Relaxed surfaces of Zr2NiAs (P21/m)

Miller indices refer to the conventional cell with roughly a = 5.3 Å, b = 3.7 Å, c = 7.6 Å, beta = 109.3°. A slab's termination, or an adsorbate's site, needn't be the most stable one. Unless it was free, the lattice is the bulk crystal's, which may come from another functional.

A (10-1) slab (6 As, 6 Ni and 12 Zr atoms), relaxed in r2SCAN+rVV10:
24
Lattice="3.7005 0 0 0 7.6116 0 0 0 28.3855" pbc="T T F"
As 2.775 2.907 7.535
Ni 2.775 6.746 7.73
Zr 0.925 1.034 8.248
Zr 0.925 4.745 8.213
Zr 2.775 6.726 10.199
Zr 2.775 2.814 10.322
Ni 0.925 0.901 10.909
As 0.925 4.753 10.97
As 2.775 0.961 12.465
Ni 2.775 4.82 12.499
Zr 0.925 2.907 13.129
Zr 0.925 6.611 13.166
Zr 2.775 4.811 15.219
Zr 2.775 0.903 15.256
As 0.925 2.849 15.921
Ni 0.925 6.602 15.886
As 2.775 6.669 17.415
Ni 2.775 2.909 17.477
Zr 0.925 0.996 18.064
Zr 0.925 4.696 18.186
Zr 2.775 2.776 20.137
Zr 2.775 6.677 20.172
Ni 0.925 4.676 20.655
As 0.925 0.903 20.85

A (10-1) slab (6 As, 6 Ni and 12 Zr atoms), relaxed in r2SCAN+rVV10:
24
Lattice="3.7005 0 0 0 7.6116 0 0 0 27.8489" pbc="T T F"
Zr 2.775 2.7 7.657
Zr 2.775 6.841 7.652
As 0.925 4.764 8.007
Ni 0.925 0.951 8.249
Ni 2.775 4.796 9.597
As 2.775 0.967 9.806
Zr 0.925 2.965 10.358
Zr 0.925 6.567 10.388
Zr 2.775 0.885 12.519
Zr 2.775 4.839 12.464
As 0.925 2.856 13.149
Ni 0.925 6.624 13.175
Ni 2.775 2.896 14.674
As 2.775 6.665 14.7
Zr 0.925 1.024 15.33
Zr 0.925 4.681 15.385
Zr 2.775 2.953 17.46
Zr 2.775 6.556 17.49
As 0.925 0.942 18.042
Ni 0.925 4.725 18.252
Ni 2.775 0.958 19.599
As 2.775 4.756 19.841
Zr 0.925 2.679 20.197
Zr 0.925 6.82 20.192

A (012) slab (10 As, 10 Ni and 20 Zr atoms), relaxed in r2SCAN+rVV10:
40
Lattice="5.3183 0 0 -2.5976 10.262 0 0 0 26.1204" pbc="T T F"
As 2.69 8.765 7.416
Ni 1.282 3.721 7.727
Zr 1.314 6.339 7.788
Zr 0.056 1.154 7.903
As 2.742 1.816 8.117
Zr 4.055 4.356 8.346
Ni -1.25 7.004 8.316
Zr 0.072 9.287 8.263
Ni 1.329 0.994 10.035
As 2.627 6.113 10.112
Zr 1.291 3.66 10.164
Zr 2.705 8.863 10.258
Zr 0.002 6.736 10.714
Zr 4.01 1.666 10.784
Ni 4.012 4.314 10.884
As 0.081 9.489 10.958
As 2.632 3.43 12.634
Ni -1.323 8.6 12.689
Zr 1.269 0.992 12.753
Zr 2.716 6.189 12.841
Zr 0.005 4.073 13.279
Ni 4.044 1.662 13.432
Zr 1.451 9.27 13.367
As 0.088 6.832 13.487
As 2.639 0.773 15.162
Ni -1.292 5.948 15.236
Zr -1.289 8.596 15.337
Zr 2.719 3.526 15.406
Zr 0.016 1.399 15.863
As 0.094 4.149 16.008
Zr 1.43 6.602 15.957
Ni 1.392 9.268 16.085
Ni 3.971 3.258 17.805
Zr -1.334 5.906 17.774
Zr 2.649 0.975 17.857
As -0.021 8.446 18.003
Zr 2.665 9.108 18.217
Zr 1.406 3.923 18.332
Ni 1.439 6.541 18.394
As 0.031 1.497 18.705

A (111) slab (10 As, 10 Ni and 20 Zr atoms), relaxed in r2SCAN+rVV10:
40
Lattice="6.479 0 0 -0.0188 8.4247 0 0 0 26.2107" pbc="T T F"
As 4.815 7.94 7.44
Ni 1.628 3.734 7.71
Zr 3.617 5.451 7.82
Zr 0.473 1.21 7.903
As 5.76 3.786 8.204
Zr 3.612 1.988 8.286
Ni 2.578 8.029 8.412
Zr 0.397 6.326 8.459
Ni 5.941 2.08 10.028
As 2.705 6.271 10.145
Zr 1.576 3.73 10.201
Zr 4.873 8.025 10.311
Zr 1.6 0.4 10.731
Zr 4.874 4.675 10.819
As 3.743 2.16 11
Ni 0.48 6.352 11.012
Ni 3.857 0.403 12.631
As 0.592 4.641 12.672
Zr 5.966 2.116 12.785
Zr 2.776 6.38 12.877
Zr 5.918 7.209 13.333
Zr 2.747 3.049 13.425
As 1.641 0.524 13.539
Ni 4.855 4.762 13.58
As 4.97 3.005 15.211
Ni 1.734 7.237 15.199
Zr 3.838 0.489 15.392
Zr 0.633 4.765 15.48
Zr 3.82 5.564 15.899
Zr 0.657 1.435 16.009
As 5.989 7.318 16.065
Ni 2.771 3.084 16.182
Ni 6.115 5.56 17.798
Zr 1.817 7.264 17.752
Zr 5.1 3.177 17.925
As 2.952 1.378 18.006
Zr 1.76 3.954 18.308
Zr 5.076 8.139 18.39
Ni 0.605 1.43 18.501
As 3.879 5.65 18.771

A (100) slab (6 As, 6 Ni and 12 Zr atoms), relaxed in r2SCAN+rVV10:
24
Lattice="3.7005 0 0 0 7.5685 0 0 0 28.6076" pbc="T T F"
As 0.925 4.728 7.435
Zr 0.925 7.443 8.158
Zr 2.775 2.887 8.308
Ni 2.775 5.704 8.59
Ni 0.925 1.829 9.895
Zr 0.925 4.785 10.335
Zr 2.775 7.55 10.702
As 2.775 2.843 11.114
As 0.925 6.539 12.513
Zr 0.925 1.819 12.943
Zr 2.775 4.632 13.25
Ni 2.775 0.013 13.641
Ni 0.925 3.637 14.966
Zr 0.925 6.587 15.358
Zr 2.775 1.832 15.665
As 2.775 4.68 16.095
As 0.925 0.808 17.494
Zr 0.925 3.669 17.905
Zr 2.775 6.434 18.273
Ni 2.775 1.821 18.713
Ni 0.925 5.515 20.017
Zr 0.925 0.764 20.299
Zr 2.775 3.776 20.45
As 2.775 6.491 21.173
